Relaxed structures: amorphous SiO2/HfO2 with an oxide layer of 75% Tc and 25% In

Each slab has the added oxide between SiO2 below and HfO2 above. Learned potentials melted, quenched and relaxed it. DFT then relaxed only its middle, for up to 12 steps.

A slab (Hf24In2O120Si24Tc6), relaxed in r2SCAN:
176
Lattice="10.5 0 0 0 10.5 0 0 0 32" pbc="T T F"
O 3.506 0.895 5.369
O 6.03 0.002 5.496
O 0.724 1.404 5.519
O 8.492 1.073 5.597
O 3.828 8.836 5.808
Si 4.524 10.298 6.032
Si 2.151 1.126 6.252
Si 7.138 0.727 6.441
Si 9.848 1.529 6.376
O 7.426 4.479 6.425
O 1.508 7.546 6.369
O 4.62 3.964 6.481
O 1.972 4.996 6.578
O 9.909 5.659 6.659
O 9.697 3.078 6.783
Si 2.565 8.672 6.852
O 6.497 2.115 7.012
Si 0.924 6.165 7.043
O 1.912 10.171 6.973
O 2.488 2.455 7.147
Si 6.124 3.7 7.084
Si 3.104 3.962 7.148
Si 8.919 4.444 7.131
O 7.571 10.186 7.625
O 4.598 0.019 7.67
O 9.974 0.565 7.689
O 3.237 8.404 8.326
Si 8.942 10.105 8.507
O 6.092 4.233 8.627
O 3.309 4.565 8.613
O 0.801 6.593 8.612
O 8.658 4.427 8.749
O 9.435 8.549 8.742
Si 4.135 9.627 8.955
Si 4.679 4.507 9.548
Si 10.367 7.498 9.56
O 5.486 9.187 9.745
O 8.767 0.276 9.947
O 3.217 10.43 10.02
Si 8.733 5.027 10.232
O 4.878 5.921 10.328
O 9.41 6.478 10.344
O 0.779 8.28 10.622
O 4.388 3.429 10.746
O 7.276 5.235 10.846
O 9.524 3.945 11.123
Si 5.862 9.141 11.334
Si 6.065 6.105 11.431
Si 8.569 0.157 11.541
O 6.382 7.656 11.661
Si 3.236 10.422 11.652
O 7.045 10.155 11.772
Si 0.599 8.909 12.104
O 4.488 9.492 12.126
O 3.473 1.411 12.161
O 8.803 1.619 12.154
Si 3.957 2.927 12.243
O 9.658 9.652 12.184
O 1.836 9.936 12.275
Si 9.198 3.134 12.476
O 2.699 3.718 12.928
O 5.77 5.447 12.871
O 5.28 2.955 13.193
O 7.919 3.805 13.233
O 0.686 7.774 13.221
O 0.04 3.242 13.376
Si 6.329 4.112 13.627
Si 1.431 3.875 13.94
O 1.266 5.436 14.264
Si 0.423 6.815 14.495
O 9.349 6.483 14.556
O 8.651 0.87 14.797
O 6.463 4.372 15.194
O 1.647 3.092 15.364
In 8.322 5.09 15.544
O 2.901 0.703 15.754
O 1.077 7.596 15.777
O 9.007 3.188 16.214
Tc 8.862 1.438 16.342
Tc 2.361 1.977 16.681
O 0.185 1.299 16.781
O 3.595 7.919 16.871
O 3.718 2.88 17.027
O 6.8 6.149 17.004
O 9.742 5.714 17.133
O 7.286 1.328 17.163
Tc 2.053 7.575 17.425
O 9.053 10.257 17.378
O 1.837 5.869 17.494
O 6.867 8.853 17.713
O 1.079 9.06 17.849
O 2.07 1.225 18.283
O 1.004 3.593 18.274
Tc 6.766 7.239 18.29
Tc 10.414 4.89 18.512
Hf 0.214 0.177 18.634
Hf 7.664 0.045 18.905
O 5.321 0.364 18.937
O 8.991 4.127 19.112
O 9.133 1.526 19.198
O 8.124 6.946 19.305
O 5.361 7.121 19.28
O 2.384 7.553 19.273
O 5.121 3.05 19.542
O 9.197 9.449 19.678
O 0.377 5.949 19.787
Tc 5.176 1.536 20.194
O 7.029 1.409 20.461
O 0.777 0.7 20.615
O 6.936 9.298 20.679
O 3.482 1.276 20.765
Hf 8.74 2.696 20.812
O 3.117 3.875 20.904
O 7.256 3.97 20.966
O 3.615 9.214 21.024
O 0.101 3.519 21.121
Hf 2.115 7.761 21.225
Hf 8.726 8.036 21.16
Hf 1.8 2.468 21.317
Hf 5.344 8.115 21.307
O 0.239 8.516 21.357
O 3.991 6.691 21.659
O 6.853 6.952 21.87
O 9.185 6.232 22.027
O 5.351 1.101 22.17
O 9.053 1.155 22.215
O 1.677 6.185 22.401
Hf 0.19 10.316 22.411
Hf 3.498 4.95 22.479
Hf 7.215 5.083 22.523
In 7.205 0.15 22.567
Hf 0.086 4.979 22.578
Hf 3.558 10.481 22.598
O 1.856 1.121 22.846
O 8.795 9.144 22.914
O 5.356 4.262 23.006
O 1.992 9.085 23.015
O 1.832 3.72 23.073
O 8.835 3.862 23.069
O 5.293 9.142 23.05
O 0.11 5.057 24.678
O 3.595 5.058 24.678
O 7.099 5.057 24.674
O 0.108 10.309 24.682
O 3.604 10.307 24.686
O 7.107 10.308 24.688
O 0.109 2.531 24.881
O 3.606 2.531 24.879
O 7.111 2.532 24.876
O 0.103 7.783 24.874
O 3.602 7.782 24.88
O 7.104 7.781 24.871
Hf 1.857 3.649 25.167
Hf 5.357 3.647 25.16
Hf 8.86 3.646 25.163
Hf 1.853 8.899 25.167
Hf 5.354 8.899 25.17
Hf 8.855 8.899 25.166
Hf 0.109 1.06 26.27
Hf 3.608 1.062 26.27
Hf 7.109 1.064 26.27
Hf 0.103 6.313 26.263
Hf 3.6 6.309 26.264
Hf 7.102 6.312 26.259
O 1.853 5.019 26.64
O 5.35 5.018 26.629
O 8.853 5.021 26.63
O 1.855 10.268 26.642
O 5.357 10.269 26.643
O 8.862 10.269 26.64
O 1.859 2.211 26.697
O 5.361 2.211 26.689
O 8.858 2.212 26.697
O 1.849 7.462 26.693
O 5.355 7.459 26.692
O 8.85 7.461 26.691

A slab (Hf24In2O120Si24Tc6), relaxed in r2SCAN:
176
Lattice="10.5 0 0 0 10.5 0 0 0 32" pbc="T T F"
O 3.889 1.062 5.54
O 4.682 3.587 5.456
O 5.248 6.187 5.533
O 7.399 4.626 5.568
O 4.439 8.883 5.63
O 2.062 2.992 5.892
O 0.279 1.008 5.972
Si 5.783 4.693 5.951
O 9.86 3.636 6.144
Si 3.622 2.554 6.179
O 8.658 9.953 6.229
O 9.553 6.292 6.302
Si 5.192 7.603 6.328
Si 4.602 10.347 6.337
O 6.201 0.14 6.505
Si 0.587 2.57 6.464
Si 8.778 4.847 6.468
O 6.732 8.081 6.605
O 0.325 8.695 6.739
Si 10.162 10.208 6.77
Si 7.301 9.563 7.007
Si 10.303 7.266 7.393
O 5.727 4.439 7.543
O 4.367 7.405 7.698
O 3.867 2.398 7.798
O 4.069 10.345 7.882
O 8.222 4.952 8.015
O 1.017 6.368 8.009
O 0.714 2.523 8.08
O 10.142 0.188 8.324
O 9.318 7.638 8.637
O 7.586 9.566 8.61
Si 6.739 4.906 8.701
Si 4.22 1.172 8.824
Si 10.347 1.604 9.091
Si 4.479 6.776 9.171
O 3.239 5.721 9.324
O 5.98 6.191 9.313
O 8.946 2.352 9.4
O 5.687 1.348 9.527
Si 1.636 5.964 9.456
Si 8.501 8.647 9.598
O 6.854 3.898 9.925
O 3.208 0.981 10.072
O 0.954 4.659 10.176
O 4.29 7.884 10.322
O 1.338 7.223 10.446
O 0.605 1.392 10.473
Si 8.138 3.167 10.546
O 9.484 9.475 10.609
O 7.527 7.87 10.652
Si 6.15 1.182 11.096
O 9.064 4.296 11.256
O 6.503 10.142 11.351
O 7.444 2.064 11.514
Si 0.15 4.476 11.598
Si 3.473 0.755 11.665
Si 4.111 8.184 11.898
Si 6.959 8.711 11.93
O 4.853 1.543 12.018
O 3.631 9.705 12.042
Si 0.703 1.555 12.07
Si 1.309 7.188 12.072
Si 9.708 9.457 12.23
O 0.456 3.114 12.425
O 2.226 1.283 12.521
O 0.571 5.78 12.483
O 2.887 7.29 12.542
O 5.615 8.015 12.564
O 0.408 8.421 12.609
O 10.181 0.451 12.703
O 8.273 8.984 12.886
O 5.174 4.18 14.218
O 2.473 4.214 14.444
Tc 3.893 3.72 15.188
O 7.287 0.769 15.285
O 3.848 2.049 15.345
O 6.274 2.903 16.629
O 0.237 3.222 16.726
Tc 7.073 1.427 16.802
O 3.918 4.602 16.865
O 8.911 7.223 16.927
O 8.62 1.692 17.58
O 6.117 0.325 17.803
O 8.919 9.686 18.123
Tc 0.17 3.873 18.269
O 9.428 5.014 18.329
O 2.032 9.267 18.3
O 1.776 1.43 18.436
Tc 8.916 7.97 18.42
O 1.65 4.644 18.601
Tc 4.361 4.732 18.632
O 6.021 4.829 18.683
O 3.806 6.159 19.292
O 7.501 7.568 19.345
O 10.348 7.634 19.332
Tc 2.05 0.05 19.366
O 3.842 0.296 19.531
Hf 8.986 0.881 19.607
O 10.303 2.671 19.602
O 3.916 3.352 19.575
O 7.18 1.988 19.838
Hf 5.856 0.405 19.927
O 0.266 10.438 19.983
O 7.679 9.978 20.417
O 2.262 9.448 21.165
O 5.341 9.403 21.28
O 2.046 1.598 21.41
O 5.329 1.509 21.53
O 1.954 4.105 21.541
O 8.973 4.148 21.518
O 2.116 6.893 21.533
O 5.46 6.907 21.536
In 0.399 8.114 21.506
O 9.085 1.567 21.559
O 5.527 4.035 21.571
O 8.957 7.242 21.641
Hf 7.122 8.132 21.633
Hf 7.282 2.983 21.826
Hf 0.247 2.988 21.857
Hf 3.691 3.005 21.852
Hf 3.745 8.113 21.886
O 0.225 9.692 22.848
Hf 1.961 0.31 22.967
Hf 9.002 5.653 23.033
Hf 5.437 0.244 23.122
In 8.954 0.218 23.136
Hf 1.943 5.549 23.065
Hf 5.529 5.506 23.067
O 7.184 9.589 23.066
O 0.195 4.426 23.297
O 3.73 4.428 23.29
O 7.282 4.45 23.316
O 3.708 9.616 23.282
O 7.124 1.711 23.447
O 7.185 6.954 23.447
O 0.4 1.74 23.485
O 3.724 1.698 23.483
O 0.274 6.908 23.497
O 3.76 6.94 23.527
O 1.995 0.553 25.163
O 5.496 0.553 25.168
O 8.99 0.555 25.164
O 1.985 5.803 25.167
O 5.484 5.803 25.167
O 8.979 5.805 25.17
O 1.987 3.082 25.357
O 5.489 3.081 25.364
O 8.988 3.085 25.361
O 1.989 8.332 25.361
O 5.491 8.332 25.363
O 8.99 8.332 25.362
Hf 0.238 1.97 25.643
Hf 3.738 1.968 25.647
Hf 0.238 7.219 25.65
Hf 3.739 7.219 25.648
Hf 7.239 1.968 25.65
Hf 7.238 7.217 25.651
Hf 1.992 9.806 26.749
Hf 1.985 4.554 26.75
Hf 5.485 4.556 26.753
Hf 8.985 4.555 26.754
Hf 5.493 9.806 26.754
Hf 8.992 9.806 26.751
O 0.241 0.601 27.116
O 3.743 0.604 27.125
O 7.244 0.602 27.126
O 0.23 5.85 27.124
O 3.734 5.853 27.125
O 7.228 5.85 27.128
O 0.237 3.407 27.174
O 3.733 3.411 27.173
O 7.237 3.408 27.178
O 0.242 8.66 27.177
O 3.74 8.662 27.173
O 7.242 8.658 27.179

A slab (Hf24In2O120Si24Tc6), relaxed in r2SCAN:
176
Lattice="10.5 0 0 0 10.5 0 0 0 32" pbc="T T F"
O 6.337 0.711 5.538
O 6.951 3.549 5.468
O 4.456 2.57 5.839
O 8.089 6.135 5.794
O 9.718 8.455 5.851
Si 6.037 2.273 5.979
O 7.079 8.586 6.02
O 1.895 8.942 6.002
O 0.237 0.528 6.145
Si 7.242 4.876 6.44
Si 8.378 7.651 6.386
Si 0.393 9.435 6.444
O 2.039 2.406 6.475
O 3.613 6.975 6.53
O 4.548 9.423 6.51
Si 6.135 9.835 6.459
O 5.799 5.492 6.834
Si 3.227 8.515 6.857
O 9.952 2.892 6.966
Si 0.662 1.818 7.051
Si 3.451 2.865 7.094
O 3.433 4.455 7.376
Si 4.321 5.8 7.4
O 6.229 2.314 7.577
O 8.01 4.345 7.785
O 8.595 7.397 7.973
O 6.647 10.227 7.957
O 0.296 9.447 8.057
Si 8.977 3.139 8.249
O 2.76 8.645 8.431
O 3.767 2.085 8.512
Si 6.831 1.205 8.578
O 0.946 1.65 8.662
O 8.358 1.677 8.68
O 4.397 6.359 8.896
Si 1.286 8.733 9.119
O 0.512 7.299 9.295
Si 9.379 7.262 9.36
O 9.842 3.439 9.593
O 5.97 1.395 9.927
Si 4.387 1.839 10.011
Si 0.628 2.512 9.985
O 9.031 5.899 10.187
O 1.808 3.576 10.255
O 8.81 8.494 10.284
Si 4.356 6.694 10.475
O 1.208 9.518 10.509
O 3.564 0.726 10.761
O 4.31 3.237 10.884
O 4.012 8.153 10.944
O 5.883 6.345 11.033
O 3.302 5.649 11.117
O 0.437 1.491 11.236
Si 2.979 4.084 11.236
Si 9.328 5.718 11.768
Si 0.751 10.472 11.765
Si 9.053 8.538 11.878
In 3.711 9.761 12.132
O 10.351 4.569 12.202
O 9.848 7.181 12.285
O 9.777 9.885 12.316
Si 6.698 6.576 12.361
O 7.882 5.509 12.515
O 7.479 8.216 12.525
O 2.375 3.94 12.752
O 1.874 10.286 12.881
Si 0.902 4.14 13.355
O 5.285 9.612 13.506
O 5.838 6.947 13.68
Si 6.329 8.513 13.901
O 0.504 2.816 14.251
O 0.514 8.158 14.427
O 0.733 5.094 14.711
O 7.242 8.65 15.208
Si 0.522 3.691 15.66
O 2.347 7.269 16.103
Tc 0.683 7.912 16.066
O 2.25 1.644 16.324
O 9.514 3.767 16.364
O 9.37 7.397 16.412
O 0.897 2 16.542
O 0.687 9.441 16.72
O 1.653 4.192 16.815
O 7.32 5.33 16.824
Tc 7.78 8.263 17.037
O 6.035 7.92 17.453
O 8.211 9.774 17.515
Tc 8.236 4.147 17.604
O 7.376 2.713 17.727
In 2.731 5.983 17.759
Tc 2.212 2.697 17.941
O 4.668 5.231 17.93
O 0.841 6.857 18.044
O 3.961 2.314 18.058
O 2.683 9.962 18.247
O 8.038 7.221 18.673
O 9.341 4.624 18.903
O 1.352 1.778 19.018
Hf 5.88 6.508 18.973
O 2.551 4.192 19.074
O 3.715 7.584 19.177
O 6.827 4.665 19.341
Hf 4.867 3.646 19.449
Hf 10.013 6.697 19.514
O 7.536 0.834 19.575
Tc 3.069 9.191 19.668
O 4.29 10.122 20.39
O 4.433 5.348 20.534
O 9.819 8.362 20.547
O 1.718 9.266 20.742
O 0.908 5.925 20.828
O 6.22 2.696 20.907
O 3.72 2.824 20.888
O 6.281 6.945 20.863
O 1.066 3.015 21
O 8.705 6.111 21.132
Tc 7.54 0.867 21.228
O 6.512 9.658 21.216
Hf 2.413 4.423 21.301
Hf 7.775 4.222 21.383
O 8.745 2.357 21.488
Hf 7.883 8.11 21.555
O 8.816 10.24 21.913
O 3.991 7.919 22.324
Hf 5.051 6.235 22.472
Hf 0.195 9.378 22.452
Hf 4.874 2.568 22.57
Hf 0.013 2.666 22.551
Hf 10.332 6.144 22.632
Hf 4.993 9.603 22.596
O 4.001 0.815 22.798
O 9.256 4.363 22.77
O 3.877 4.486 22.832
O 0.813 0.793 22.931
O 6.574 1.103 22.926
O 6.513 4.538 22.852
O 1.246 4.447 23.049
O 1.231 7.783 23.03
O 9.222 7.883 23.019
O 6.494 7.874 23.105
O 0.09 2.637 24.668
O 5.338 2.638 24.674
O 0.09 6.138 24.669
O 5.339 6.137 24.675
O 0.09 9.637 24.67
O 5.34 9.636 24.674
O 2.617 2.632 24.869
O 7.865 2.633 24.87
O 2.617 6.133 24.868
O 7.866 6.133 24.869
O 2.618 9.633 24.866
O 7.868 9.632 24.87
Hf 1.505 0.882 25.153
Hf 6.754 0.881 25.159
Hf 1.505 4.383 25.152
Hf 6.753 4.383 25.158
Hf 1.504 7.882 25.152
Hf 6.754 7.882 25.158
Hf 4.09 2.631 26.259
Hf 9.342 2.632 26.253
Hf 4.089 6.132 26.258
Hf 9.341 6.132 26.255
Hf 4.089 9.631 26.257
Hf 9.342 9.631 26.256
O 0.137 0.886 26.626
O 5.385 0.884 26.631
O 0.137 4.384 26.625
O 5.386 4.384 26.632
O 0.138 7.885 26.627
O 5.385 7.885 26.632
O 2.945 0.882 26.681
O 8.197 0.882 26.682
O 2.944 4.383 26.68
O 8.197 4.383 26.68
O 2.944 7.882 26.68
O 8.196 7.881 26.683

A slab (Hf24In2O120Si24Tc6), relaxed in r2SCAN:
176
Lattice="10.5 0 0 0 10.5 0 0 0 32" pbc="T T F"
O 7.549 8.555 5.391
O 10.416 8.448 5.528
O 9.002 6.321 5.572
O 5.518 10.246 5.735
O 6.22 2.295 5.922
Si 8.935 7.883 5.932
O 3.552 1.296 6.032
O 8.865 1.651 6.115
O 2.268 9.375 6.144
O 2.024 6.709 6.185
O 0.997 1.225 6.261
O 0.493 4.634 6.33
Si 5.123 1.172 6.412
O 8.237 4.099 6.382
Si 1.264 8.144 6.431
Si 6.49 9.203 6.47
Si 7.66 2.62 6.634
Si 9.44 5.14 6.6
Si 2.34 0.419 6.666
Si 10.136 1.412 7.086
Si 1.809 5.321 7.051
O 5.609 8.139 7.325
O 3.163 4.462 7.353
O 8.773 8.165 7.54
O 7.305 10.165 7.518
O 9.89 0.076 7.964
O 0.75 8.021 7.98
O 5.156 1.197 8.05
O 10.246 2.674 8.114
O 9.471 5.821 8.078
O 7.465 2.416 8.238
Si 8.641 9.618 8.242
O 2.434 0.303 8.276
O 1.423 5.681 8.604
Si 4.047 4.688 8.745
O 5.323 3.706 8.751
O 4.529 6.225 8.757
Si 0.167 6.698 8.777
Si 5.025 7.752 8.801
Si 6.013 2.256 8.947
O 3.753 8.69 9.217
Si 2.839 9.985 9.6
Si 10.303 2.824 9.71
O 8.424 9.442 9.811
O 6.255 7.844 9.866
O 3.301 4.317 10.134
O 1.338 2.546 10.179
O 10.319 7.128 10.26
O 9.305 1.775 10.432
O 9.911 4.275 10.354
O 6.189 1.774 10.474
O 1.474 9.692 10.455
O 3.737 0.424 10.565
Si 7.334 8.674 10.738
Si 2.332 3.469 11.088
O 6.508 9.787 11.534
O 8.249 7.792 11.737
Si 6.38 0.867 11.818
Si 9.816 7.353 11.783
Si 10.316 4.464 11.941
O 1.438 4.464 12.004
Si 1.005 9.891 12.013
Si 3.54 0.918 12.099
Si 9.28 1.663 12.057
O 3.089 2.47 12.1
O 10.354 0.489 12.377
O 0.339 8.451 12.441
O 7.763 1.341 12.54
O 9.836 5.894 12.515
O 5.038 0.954 12.748
O 9.729 3.12 12.679
O 2.387 10.438 12.755
O 8.763 8.071 14.62
O 2.65 5.368 15.188
O 8.997 0.19 15.54
O 6.332 1.647 15.799
O 9.385 3.999 15.802
Tc 8.296 9.168 15.805
O 6.608 9.301 15.825
O 4.21 10.426 16.019
O 5.33 6.077 16.188
O 0.997 9.663 16.495
O 0.431 6.299 16.566
Tc 2.157 5.977 16.659
Tc 5.05 1.169 16.758
O 3.958 2.562 16.888
O 2.968 7.411 16.998
O 0.865 2.529 17.125
Tc 9.811 3.302 17.255
O 8.797 8.549 17.414
O 7.686 5.918 17.524
O 8.586 2.263 17.708
Tc 5.965 6.108 17.724
O 2.438 4.813 17.951
In 9.547 6.758 18.125
Tc 1.141 9.9 18.134
O 2.587 0.353 18.309
O 5.54 0.825 18.417
In 2.659 2.715 18.494
O 10.031 4.571 18.533
O 5.328 4.703 18.529
O 5.502 7.603 18.458
O 10.406 0.5 18.593
O 0.671 8.195 18.704
O 1.356 2.722 20.149
O 3.98 2.727 20.201
O 9.33 6.477 20.232
O 6.514 2.731 20.441
O 6.638 6.183 20.356
O 4.161 9.675 20.448
O 6.643 9.656 20.386
O 1.421 9.81 20.408
O 1.281 6.21 20.513
O 4.122 6.222 20.526
Hf 5.499 0.872 20.586
O 9.396 2.701 20.556
O 9.44 9.712 20.596
Hf 0.162 4.472 20.705
Hf 5.454 4.494 20.736
Hf 5.421 7.962 20.726
Hf 0.084 0.975 20.817
Hf 0.261 8.045 20.846
Hf 2.805 2.701 21.927
Hf 7.939 2.708 21.944
Hf 8.023 6.251 21.899
Hf 2.843 9.766 21.939
Hf 2.756 6.207 21.952
Hf 7.985 9.688 21.956
O 6.884 0.938 22.127
O 1.638 4.364 22.122
O 1.617 1.051 22.172
O 6.905 4.503 22.2
O 6.87 7.931 22.194
O 1.704 8.027 22.229
O 4.195 1.024 22.306
O 9.446 4.621 22.308
O 9.381 0.977 22.442
O 4.178 4.381 22.368
O 9.424 7.903 22.42
O 4.187 7.992 22.403
O 3.025 2.73 24.071
O 8.277 2.734 24.061
O 3.026 6.227 24.07
O 8.277 6.226 24.06
O 3.03 9.727 24.069
O 8.28 9.726 24.06
O 0.305 2.722 24.262
O 5.552 2.726 24.266
O 0.305 6.222 24.265
O 5.554 6.225 24.266
O 0.307 9.722 24.259
O 5.554 9.725 24.261
Hf 9.695 0.971 24.544
Hf 9.691 4.472 24.547
Hf 9.694 7.971 24.545
Hf 4.442 0.974 24.554
Hf 4.44 4.476 24.556
Hf 4.443 7.975 24.554
Hf 7.029 2.725 25.648
Hf 7.03 6.223 25.649
Hf 7.031 9.723 25.646
Hf 1.775 2.721 25.655
Hf 1.777 6.221 25.655
Hf 1.777 9.721 25.652
O 3.073 0.975 26.026
O 8.325 0.977 26.014
O 3.07 4.476 26.029
O 8.323 4.477 26.022
O 3.072 7.974 26.026
O 8.325 7.973 26.017
O 0.63 0.97 26.076
O 5.885 0.974 26.076
O 0.629 4.47 26.078
O 5.883 4.475 26.079
O 0.63 7.973 26.076
O 5.884 7.976 26.077

A slab (Hf24In2O120Si24Tc6), relaxed in r2SCAN:
176
Lattice="10.5 0 0 0 10.5 0 0 0 31" pbc="T T F"
O 5.884 4.93 5.011
O 6.747 2.186 5.097
O 7.482 9.965 5.163
O 4.007 6.961 5.296
O 6.456 7.503 5.309
O 4.28 2.982 5.46
O 2.08 8.963 5.503
O 2.395 1.121 5.579
O 1.597 6.34 5.633
Si 5.82 3.424 5.667
O 1.711 3.65 5.663
Si 5.43 6.338 5.739
Si 7.099 0.85 5.964
Si 2.645 7.499 5.985
O 8.898 7.745 6.022
Si 7.484 8.54 5.975
Si 2.865 2.581 6.1
O 9.919 5.189 6.082
Si 1.023 4.974 6.274
Si 1.762 10.338 6.334
O 0.201 0.15 6.663
O 5.765 0.5 6.863
Si 9.241 6.435 6.912
O 8.332 1.097 6.984
O 6.34 3.605 7.208
O 5.428 6.012 7.354
O 7.07 8.876 7.523
O 7.943 5.783 7.603
O 2.886 7.628 7.59
O 3.097 2.569 7.699
Si 9.657 0.679 7.794
O 2.472 10.2 7.778
O 1.308 4.886 7.876
Si 6.574 5.019 7.991
O 10.321 6.966 8.033
Si 6.027 9.979 8.114
Si 3.154 8.936 8.511
O 10.076 2.051 8.588
O 4.735 9.194 8.642
Si 0.457 5.701 8.98
O 9.531 10.248 9.135
O 6.606 0.36 9.335
Si 3.08 2.663 9.289
O 6.633 4.81 9.577
O 10.073 4.465 9.7
Si 0.042 2.882 9.841
O 3.681 1.283 9.91
O 1.633 2.896 9.949
O 3.916 3.907 9.92
O 2.479 8.855 9.956
O 1.359 6.34 10.128
Si 9.66 0.236 10.718
Si 6.806 0.911 10.845
O 7.028 2.534 10.863
O 10.04 1.825 10.986
Si 6.821 4.143 11.044
O 0.348 9.806 11.348
O 8.159 0.149 11.376
Si 1.888 9.24 11.407
Si 3.902 1.067 11.519
Si 3.917 4.074 11.558
O 5.459 0.611 11.72
Si 1.585 6.266 11.733
O 8.116 4.797 11.793
O 5.463 4.472 11.901
O 2.799 5.188 12.02
O 2.865 10.409 12.031
O 3.633 2.561 12.173
O 1.913 7.801 12.21
O 0.146 5.818 12.36
Si 9.333 4.999 12.855
O 9.982 3.459 13.055
O 5.428 7.943 13.513
O 10.005 0.77 14.027
O 8.813 5.52 14.258
Tc 10.303 2.361 14.444
O 3.988 5.975 14.796
Tc 4.644 7.521 14.939
O 1.387 2.521 14.959
O 3.418 8.631 15.283
O 8.101 9.692 15.524
O 9.212 2.914 15.659
O 5.162 0.941 15.884
In 8.399 5.03 16.163
O 5.812 7.533 16.339
O 0.151 9.13 16.318
O 8.648 7.178 16.611
Tc 9.03 8.875 16.652
O 6.678 4.222 16.786
O 2.228 4.449 17.32
O 3.1 0.392 17.511
Tc 4.748 0.711 17.478
O 0.478 2.499 17.65
O 9.962 4.972 17.64
O 5.588 9.744 17.968
O 5 2.329 18.238
Tc 0.865 4.04 18.201
O 8.627 9.486 18.263
Hf 5.751 4.336 18.446
O 4.484 5.957 18.39
Hf 5.756 7.562 18.36
O 7.062 6.037 18.743
O 8.283 2.426 18.795
O 1.216 5.363 19.683
O 4.341 7.962 19.845
O 1.322 3.057 19.852
O 6.844 8.186 20.026
O 4.362 0.57 20.087
O 3.885 4.115 20.053
Hf 3.14 6.129 20.117
O 1.854 0.531 20.194
O 7.142 0.724 20.185
O 9.547 0.809 20.223
O 6.795 3.951 20.194
O 9.389 7.592 20.189
O 1.868 7.84 20.198
O 9.325 4.088 20.27
Hf 3.17 2.244 20.445
Hf 8.329 5.878 20.423
Hf 8.437 9.476 20.387
Tc 8.457 2.334 20.465
Hf 3.106 9.467 20.588
Hf 0.636 4.25 21.527
O 4.587 6.143 21.603
Hf 0.459 7.591 21.63
Hf 0.552 0.691 21.694
Hf 5.788 0.661 21.66
Hf 5.764 7.799 21.701
O 9.902 2.474 21.845
In 5.458 4.252 21.779
O 9.961 9.43 21.784
O 4.652 2.334 21.896
O 9.908 5.855 21.905
O 7.366 2.285 22.032
O 1.995 5.859 22.041
O 7.181 6.126 22.023
O 4.611 9.441 22.01
O 1.99 2.439 22.125
O 7.231 9.457 22.138
O 1.928 9.468 22.203
O 0.84 0.706 23.775
O 6.092 0.703 23.777
O 0.837 4.193 23.785
O 6.087 4.193 23.779
O 0.839 7.692 23.774
O 6.09 7.693 23.772
O 3.365 0.696 23.966
O 8.615 0.699 23.973
O 3.361 4.192 23.979
O 8.612 4.196 23.982
O 3.361 7.69 23.963
O 8.612 7.697 23.97
Hf 2.245 2.443 24.265
Hf 7.497 2.447 24.267
Hf 2.244 5.94 24.264
Hf 7.497 5.946 24.261
Hf 2.249 9.444 24.252
Hf 7.5 9.448 24.26
Hf 4.831 0.693 25.356
Hf 10.084 0.697 25.36
Hf 4.832 4.191 25.362
Hf 10.081 4.195 25.368
Hf 4.83 7.69 25.351
Hf 10.081 7.696 25.357
O 0.873 2.443 25.739
O 6.121 2.445 25.736
O 0.871 5.948 25.736
O 6.12 5.944 25.728
O 0.873 9.448 25.719
O 6.12 9.444 25.724
O 3.681 2.439 25.791
O 8.933 2.446 25.795
O 3.682 5.946 25.788
O 8.931 5.951 25.79
O 3.682 9.441 25.777
O 8.934 9.447 25.788
